Relaxed structures from a DFT study of these cases:
- tricarbonyl(trimethylenemethane)ruthenium adsorbed on a full inhibitor layer of methanesulfonic acid (bound by MeSO3H → CH3SO3* + ½ H2; 5.4 per nm²) on bare Cu(111)
- the reaction [CH3O3S]* + Ru(tmm)(CO)3 → [CH3O3S]Ru(tmm)(CO)2* + CO (Ru(tmm)(CO)3 = tricarbonyl(trimethylenemethane)ruthenium) at a full inhibitor layer of methanesulfonic acid (bound by MeSO3H → CH3SO3* + ½ H2; 5.4 per nm²) on bare Cu(111)
- the reaction Ru(tmm)(CO)3 → Ru(tmm)(CO)2* + CO* (Ru(tmm)(CO)3 = tricarbonyl(trimethylenemethane)ruthenium) at a full inhibitor layer of methanesulfonic acid (bound by MeSO3H → CH3SO3* + ½ H2; 5.4 per nm²) on bare Cu(111)
- tricarbonyl(trimethylenemethane)ruthenium adsorbed on a full inhibitor layer of methanesulfonic acid (bound by MeSO3H → CH3SO3* + ½ H2; 5.4 per nm²), less one molecule per cell, on bare Cu(111)
- the reaction [CH3O3S]* + Ru(tmm)(CO)3 → [CH3O3S]Ru(tmm)(CO)2* + CO (Ru(tmm)(CO)3 = tricarbonyl(trimethylenemethane)ruthenium) at a full inhibitor layer of methanesulfonic acid (bound by MeSO3H → CH3SO3* + ½ H2; 5.4 per nm²), less one molecule per cell, on bare Cu(111)
- the reaction Ru(tmm)(CO)3 → Ru(tmm)(CO)2* + CO* (Ru(tmm)(CO)3 = tricarbonyl(trimethylenemethane)ruthenium) at a full inhibitor layer of methanesulfonic acid (bound by MeSO3H → CH3SO3* + ½ H2; 5.4 per nm²), less one molecule per cell, on bare Cu(111)

They can include metastable forms and reference structures, such as a clean host or a free molecule. Learned potentials proposed many of the starting structures, and made any amorphous part.

A slab (C14Cu108H27O24RuS7), relaxed in r2SCAN+rVV10 with the first 54 atoms held:
181
Lattice="13.0813 0 0 -6.5407 11.3288 0 0 0 27.5" pbc="T T F"
Cu 2.907 0 6
Cu 7.267 0 6
Cu 11.628 0 6
Cu 0.727 1.259 6
Cu 5.087 1.259 6
Cu 9.448 1.259 6
Cu -1.454 2.518 6
Cu 2.907 2.518 6
Cu 7.267 2.518 6
Cu 0.727 3.776 6
Cu 5.087 3.776 6
Cu 9.448 3.776 6
Cu -1.454 5.035 6
Cu 2.907 5.035 6
Cu 7.267 5.035 6
Cu -3.634 6.294 6
Cu 0.727 6.294 6
Cu 5.087 6.294 6
Cu -1.454 7.553 6
Cu 2.907 7.553 6
Cu 7.267 7.553 6
Cu -3.634 8.811 6
Cu 0.727 8.811 6
Cu 5.087 8.811 6
Cu -5.814 10.07 6
Cu -1.453 10.07 6
Cu 2.907 10.07 6
Cu 1.454 0 8.055
Cu 5.814 0 8.055
Cu 10.174 0 8.055
Cu -0.727 1.259 8.055
Cu 3.634 1.259 8.055
Cu 7.994 1.259 8.055
Cu 1.454 2.518 8.055
Cu 5.814 2.518 8.055
Cu 10.174 2.518 8.055
Cu -0.727 3.776 8.055
Cu 3.634 3.776 8.055
Cu 7.994 3.776 8.055
Cu -2.907 5.035 8.055
Cu 1.454 5.035 8.055
Cu 5.814 5.035 8.055
Cu -0.727 6.294 8.055
Cu 3.634 6.294 8.055
Cu 7.994 6.294 8.055
Cu -2.907 7.553 8.055
Cu 1.454 7.553 8.055
Cu 5.814 7.553 8.055
Cu -5.087 8.811 8.055
Cu -0.727 8.811 8.055
Cu 3.634 8.811 8.055
Cu -2.907 10.07 8.055
Cu 1.454 10.07 8.055
Cu 5.814 10.07 8.055
Cu 2.18 1.25 10.099
Cu 6.51 1.268 10.066
Cu 10.907 1.256 10.122
Cu -0.015 2.506 10.129
Cu 4.346 2.508 10.128
Cu 8.726 2.53 10.089
Cu -2.166 3.765 10.143
Cu 2.149 3.765 10.117
Cu 6.535 3.771 10.126
Cu -0.028 5.006 10.087
Cu 4.344 5.005 10.137
Cu 8.723 5.011 10.098
Cu -2.171 6.262 10.096
Cu 2.161 6.272 10.134
Cu 6.53 6.28 10.139
Cu -0.018 7.527 10.104
Cu 4.331 7.515 10.102
Cu 8.708 7.532 10.14
Cu -2.203 8.784 10.116
Cu 2.18 8.809 10.113
Cu 6.528 8.776 10.079
Cu -0.001 10.031 10.075
Cu -4.361 10.057 10.085
Cu 4.339 10.075 10.112
Cu -2.169 11.301 10.095
Cu 2.191 11.311 10.058
Cu 6.522 11.32 10.091
Cu 7.238 10.051 12.039
Cu 0.709 11.314 11.981
Cu 0.767 1.212 12.111
Cu 5.089 1.243 12.141
Cu 9.43 1.26 12.097
Cu 2.893 2.516 12.135
Cu 0.657 3.744 12.139
Cu 9.458 3.71 12.144
Cu 7.308 5.014 12.138
Cu 0.664 6.242 12.083
Cu 5.035 6.298 12.143
Cu 9.439 6.285 12.077
Cu -1.488 7.568 12.111
Cu 0.723 8.77 12.127
Cu 5.036 8.789 12.056
Cu -1.417 10.033 12.103
Cu -3.618 11.31 12.088
Cu 11.606 2.446 12.179
Cu 7.297 2.461 12.154
Cu 5.11 3.721 12.166
Cu 2.876 5.023 12.176
Cu 2.873 7.542 12.164
Cu 7.231 7.565 12.193
Cu -3.658 8.818 12.156
Cu 2.87 10.108 12.197
Cu 5.06 11.25 12.17
O -2.798 5.031 13.645
O -0.324 5.088 13.579
O 2.354 3.78 13.851
Cu 7.997 0.942 13.99
O 1.671 8.083 13.967
O 4.258 0.725 14.085
O -1.584 7.079 14.137
O -3.864 9.291 14.125
O -1.032 9.966 14.121
O 0.82 1.129 14.157
S -1.549 5.614 14.215
O 5.111 6.162 14.163
O 7.017 8.245 14.204
O -1.326 2.312 14.281
O 5.343 3.731 14.29
O 7.333 5.125 14.254
O 5.261 11.205 14.259
O 2.447 10.348 14.384
S -0.567 1.1 14.667
S 5.915 5.036 14.661
S -1.318 11.218 14.838
H 4.372 8.465 14.89
S -4.948 8.789 15.008
S 2.093 9.052 15.04
O 6.427 0.649 15.194
H 8.932 6.587 15.198
S 2.228 3.96 15.364
H 9.782 2.011 15.736
C 3.611 8.419 15.669
H 2.623 1.688 15.752
H 4.141 2.63 15.781
H 8.227 2.992 15.788
O 0.861 3.795 15.796
O 2.871 5.188 15.777
H -1.495 4.076 15.939
C -1.555 5.16 15.907
C -4.238 7.428 15.881
H 3.432 7.387 15.969
O -5.348 9.758 15.999
C 3.101 2.605 16.09
O 1.148 9.169 16.115
H -3.264 7.753 16.244
H -3.041 10.398 16.206
C 8.852 2.233 16.25
H -2.489 5.524 16.329
C -0.435 1.077 16.41
C 5.88 5.173 16.411
H -0.681 5.6 16.38
C -2.037 10.775 16.38
H 3.895 9.047 16.512
H 0.06 0.144 16.671
H 0.144 1.954 16.692
H 4.848 5.026 16.722
H 6.213 6.178 16.663
H 8.189 7.182 16.714
H 11.644 1.129 16.824
H 6.554 4.431 16.83
H -1.377 10.02 16.808
H 4.482 0.338 17.004
C 8.263 1.267 17.126
H 2.988 2.732 17.167
H 10.07 0.095 17.332
H 6.465 2.426 17.455
C 9.165 0.419 17.83
C 7.158 1.727 17.904
Ru 9.136 2.573 18.506
H 6.737 1.055 18.643
C 11.013 2.947 18.645
C 8.634 4.407 18.617
H 2.218 11.057 18.558
O 8.334 5.511 18.7
O -0.963 3.205 18.787
C 8.921 2.184 20.357
O 8.758 1.907 21.454

A slab (C14Cu108H27O24RuS7), relaxed in r2SCAN+rVV10 with the first 54 atoms held:
181
Lattice="13.0813 0 0 -6.5407 11.3288 0 0 0 27.5" pbc="T T F"
Cu 2.907 0 6
Cu 7.267 0 6
Cu 11.628 0 6
Cu 0.727 1.259 6
Cu 5.087 1.259 6
Cu 9.448 1.259 6
Cu -1.454 2.518 6
Cu 2.907 2.518 6
Cu 7.267 2.518 6
Cu 0.727 3.776 6
Cu 5.087 3.776 6
Cu 9.448 3.776 6
Cu -1.454 5.035 6
Cu 2.907 5.035 6
Cu 7.267 5.035 6
Cu -3.634 6.294 6
Cu 0.727 6.294 6
Cu 5.087 6.294 6
Cu -1.454 7.553 6
Cu 2.907 7.553 6
Cu 7.267 7.553 6
Cu -3.634 8.811 6
Cu 0.727 8.811 6
Cu 5.087 8.811 6
Cu -5.814 10.07 6
Cu -1.453 10.07 6
Cu 2.907 10.07 6
Cu 1.454 0 8.055
Cu 5.814 0 8.055
Cu 10.174 0 8.055
Cu -0.727 1.259 8.055
Cu 3.634 1.259 8.055
Cu 7.994 1.259 8.055
Cu 1.454 2.518 8.055
Cu 5.814 2.518 8.055
Cu 10.174 2.518 8.055
Cu -0.727 3.776 8.055
Cu 3.634 3.776 8.055
Cu 7.994 3.776 8.055
Cu -2.907 5.035 8.055
Cu 1.454 5.035 8.055
Cu 5.814 5.035 8.055
Cu -0.727 6.294 8.055
Cu 3.634 6.294 8.055
Cu 7.994 6.294 8.055
Cu -2.907 7.553 8.055
Cu 1.454 7.553 8.055
Cu 5.814 7.553 8.055
Cu -5.087 8.811 8.055
Cu -0.727 8.811 8.055
Cu 3.634 8.811 8.055
Cu -2.907 10.07 8.055
Cu 1.454 10.07 8.055
Cu 5.814 10.07 8.055
Cu 2.165 1.248 10.132
Cu 6.512 1.247 10.109
Cu 10.914 1.251 10.099
Cu -0.005 2.505 10.137
Cu 4.347 2.51 10.133
Cu 8.7 2.49 10.079
Cu -2.172 3.768 10.098
Cu 2.168 3.762 10.107
Cu 6.533 3.756 10.132
Cu -0.008 5.011 10.145
Cu 4.346 5.017 10.144
Cu 8.71 5.022 10.072
Cu -2.164 6.28 10.1
Cu 2.166 6.268 10.137
Cu 6.526 6.256 10.105
Cu -0.01 7.524 10.098
Cu 4.348 7.507 10.092
Cu -4.36 7.554 10.084
Cu -2.193 8.796 10.081
Cu 2.193 8.782 10.108
Cu 6.529 8.8 10.073
Cu -4.389 10.062 10.101
Cu 0.006 10.073 10.079
Cu 4.325 10.068 10.109
Cu -2.207 11.326 10.084
Cu 2.173 11.295 10.113
Cu 6.525 11.307 10.134
Cu 5.063 8.779 12.03
Cu -1.43 10.069 12.037
Cu 0.726 1.212 12.15
Cu 5.025 1.222 12.143
Cu 9.45 1.25 12.064
Cu 7.284 2.473 12.145
Cu 9.428 3.741 12.055
Cu 9.437 6.297 12.058
Cu 2.905 7.522 12.141
Cu 7.275 7.526 12.065
Cu -1.488 7.607 12.138
Cu -3.643 8.786 12.115
Cu 0.702 8.815 12.058
Cu -3.66 11.28 12.129
Cu 0.719 11.301 12.133
Cu 5.018 11.269 12.146
Cu 2.889 2.475 12.159
Cu 11.584 2.536 12.152
Cu 5.106 3.745 12.154
Cu 0.7 3.765 12.174
Cu -1.524 5.022 12.167
Cu 2.913 5.015 12.172
Cu 7.353 5.007 12.152
Cu 0.702 6.303 12.151
Cu 5.114 6.304 12.17
Cu 2.862 10.04 12.23
Cu 7.205 10.004 12.159
O 2.208 3.763 13.722
O 7.403 1.039 13.94
O -3.445 9.857 13.947
O 4.981 1.031 14.141
O 2.974 7.477 14.109
O 11.509 0.066 14.182
O 0.574 1.232 14.166
O 11.561 2.492 14.21
O 5.216 3.91 14.167
O -1.73 5.282 14.213
O 0.493 6.315 14.157
O 5.511 6.337 14.221
O -1.5 7.707 14.233
O 7.244 9.546 14.168
O 7.454 4.875 14.254
O 2.502 9.853 14.276
S 12.252 1.262 14.63
S -0.893 6.418 14.646
S 6.041 5.031 14.661
H -0.368 9.901 14.704
H 8.782 7.276 14.825
H 5.161 9.142 14.834
S 6.251 0.922 14.905
S -4.563 9.634 14.925
S 2.887 8.63 15.02
S 2.11 3.917 15.283
H 2.47 1.596 15.541
C -0.282 10.608 15.529
C -4.32 8.027 15.616
H 3.979 2.558 15.675
O 0.719 3.831 15.66
O 2.841 5.086 15.694
C 4.505 8.862 15.654
C 2.927 2.502 15.931
O 6.366 1.829 16.013
O -4.565 10.578 16.007
H 4.817 7.913 16.08
O 1.987 8.393 16.149
H 0.644 10.44 16.072
H -3.379 8.044 16.159
H -1.155 10.531 16.177
C 9.437 3.242 16.32
H 7.926 7.855 16.294
C 12.293 1.204 16.379
C 5.957 4.982 16.408
C -0.824 6.405 16.392
H 4.472 9.647 16.408
O 9.35 4.345 16.539
H -0.186 0.337 16.649
H 11.265 1.12 16.727
H -0.322 2.128 16.715
H 6.31 4 16.715
H 4.908 5.128 16.667
H -0.336 5.473 16.671
H -0.227 7.262 16.705
H 6.581 5.779 16.806
H -1.842 6.45 16.772
H 2.786 2.566 17.011
H -0.072 9.564 18.14
H 2.083 10.84 18.066
Ru 2.332 7.996 18.37
C 1.815 6.188 18.452
C 4.152 7.598 18.47
O 1.5 5.096 18.644
O 5.269 7.367 18.667
C 0.357 8.953 18.925
C 2.448 10.197 18.861
H 3.367 10.507 19.343
H -0.327 8.301 19.453
C 1.51 9.429 19.611
C 2.122 8.433 20.461
H 1.475 7.753 21.002
H 3.05 8.683 20.962

A slab (C13Cu108H27O23RuS7), relaxed in r2SCAN+rVV10 with the first 54 atoms held:
179
Lattice="13.0813 0 0 -6.5407 11.3288 0 0 0 27.5" pbc="T T F"
Cu 2.907 0 6
Cu 7.267 0 6
Cu 11.628 0 6
Cu 0.727 1.259 6
Cu 5.087 1.259 6
Cu 9.448 1.259 6
Cu -1.454 2.518 6
Cu 2.907 2.518 6
Cu 7.267 2.518 6
Cu 0.727 3.776 6
Cu 5.087 3.776 6
Cu 9.448 3.776 6
Cu -1.454 5.035 6
Cu 2.907 5.035 6
Cu 7.267 5.035 6
Cu -3.634 6.294 6
Cu 0.727 6.294 6
Cu 5.087 6.294 6
Cu -1.454 7.553 6
Cu 2.907 7.553 6
Cu 7.267 7.553 6
Cu -3.634 8.811 6
Cu 0.727 8.811 6
Cu 5.087 8.811 6
Cu -5.814 10.07 6
Cu -1.453 10.07 6
Cu 2.907 10.07 6
Cu 1.454 0 8.055
Cu 5.814 0 8.055
Cu 10.174 0 8.055
Cu -0.727 1.259 8.055
Cu 3.634 1.259 8.055
Cu 7.994 1.259 8.055
Cu 1.454 2.518 8.055
Cu 5.814 2.518 8.055
Cu 10.174 2.518 8.055
Cu -0.727 3.776 8.055
Cu 3.634 3.776 8.055
Cu 7.994 3.776 8.055
Cu -2.907 5.035 8.055
Cu 1.454 5.035 8.055
Cu 5.814 5.035 8.055
Cu -0.727 6.294 8.055
Cu 3.634 6.294 8.055
Cu 7.994 6.294 8.055
Cu -2.907 7.553 8.055
Cu 1.454 7.553 8.055
Cu 5.814 7.553 8.055
Cu -5.087 8.811 8.055
Cu -0.727 8.811 8.055
Cu 3.634 8.811 8.055
Cu -2.907 10.07 8.055
Cu 1.454 10.07 8.055
Cu 5.814 10.07 8.055
Cu 2.164 1.247 10.135
Cu 6.512 1.246 10.109
Cu 10.914 1.249 10.099
Cu -0.006 2.505 10.137
Cu 4.348 2.51 10.133
Cu 8.7 2.489 10.078
Cu -2.173 3.768 10.098
Cu 2.169 3.761 10.106
Cu 6.534 3.756 10.133
Cu -0.008 5.011 10.144
Cu 4.347 5.016 10.145
Cu 8.71 5.022 10.071
Cu -2.165 6.28 10.099
Cu 2.166 6.267 10.137
Cu 6.525 6.256 10.105
Cu -0.011 7.524 10.097
Cu 4.349 7.505 10.093
Cu -4.361 7.553 10.084
Cu -2.194 8.796 10.081
Cu 2.194 8.781 10.109
Cu 6.528 8.8 10.073
Cu -4.389 10.062 10.101
Cu 0.005 10.072 10.078
Cu 4.325 10.067 10.111
Cu -2.208 11.326 10.085
Cu 2.173 11.294 10.112
Cu 6.524 11.307 10.135
Cu 5.063 8.777 12.031
Cu -1.431 10.068 12.036
Cu 5.025 1.221 12.143
Cu 9.449 1.247 12.061
Cu 7.285 2.47 12.146
Cu 11.582 2.535 12.149
Cu 9.427 3.74 12.055
Cu 9.437 6.298 12.058
Cu 2.905 7.52 12.141
Cu 7.275 7.526 12.065
Cu -1.489 7.607 12.137
Cu -3.645 8.785 12.114
Cu 0.702 8.814 12.057
Cu -3.662 11.279 12.133
Cu 0.719 11.298 12.133
Cu 5.017 11.267 12.149
Cu 0.722 1.212 12.154
Cu 2.889 2.474 12.159
Cu 5.109 3.744 12.156
Cu 0.7 3.765 12.173
Cu -1.523 5.021 12.165
Cu 2.914 5.014 12.171
Cu 7.355 5.007 12.152
Cu 0.702 6.303 12.151
Cu 5.116 6.302 12.175
Cu 2.862 10.037 12.233
Cu 7.203 10.004 12.158
O 2.214 3.763 13.719
O 7.401 1.027 13.944
O -3.448 9.877 13.945
O 4.979 1.025 14.141
O 2.979 7.473 14.111
O 11.503 0.064 14.19
O 0.554 1.252 14.171
O 11.525 2.491 14.208
O 5.245 3.899 14.168
O -1.729 5.282 14.208
O 0.492 6.321 14.157
O 5.518 6.327 14.226
O -1.505 7.707 14.233
O 7.242 9.562 14.171
O 7.476 4.884 14.259
O 2.505 9.848 14.282
S 12.231 1.271 14.632
S -0.895 6.418 14.643
S 6.061 5.026 14.664
H -0.378 9.886 14.694
H 8.788 7.301 14.832
H 5.166 9.135 14.842
S 6.247 0.907 14.907
S -4.565 9.657 14.925
S 2.891 8.624 15.024
S 2.118 3.919 15.28
H 2.467 1.597 15.541
C -0.292 10.59 15.522
C -4.315 8.054 15.622
H 3.981 2.553 15.669
O 0.726 3.839 15.656
O 2.855 5.085 15.688
C 4.508 8.855 15.66
C 2.929 2.502 15.928
O 6.364 1.806 16.02
O -4.569 10.605 16.004
H 4.818 7.905 16.086
H 0.633 10.416 16.066
H -3.373 8.077 16.162
O 1.99 8.385 16.153
H -1.165 10.512 16.17
H 7.933 7.882 16.303
C 12.267 1.233 16.382
C 5.979 4.972 16.411
C -0.829 6.399 16.389
H 4.474 9.639 16.414
H 12.859 0.363 16.668
H 11.239 1.163 16.731
H -0.339 2.157 16.706
H 6.364 4 16.715
H 4.927 5.086 16.673
H -0.338 5.468 16.666
H -0.237 7.257 16.709
H 6.577 5.788 16.809
H -1.848 6.441 16.768
H 2.791 2.568 17.008
H -0.101 9.501 18.139
H 2.033 10.808 18.107
C 1.83 6.147 18.43
Ru 2.321 7.962 18.37
C 4.146 7.588 18.476
O 1.528 5.05 18.617
O 5.265 7.368 18.678
C 0.328 8.884 18.919
C 2.401 10.158 18.896
H -0.353 8.214 19.431
H 3.311 10.473 19.391
C 1.468 9.366 19.625
C 2.084 8.366 20.466
H 1.442 7.667 20.989
H 3.004 8.619 20.98
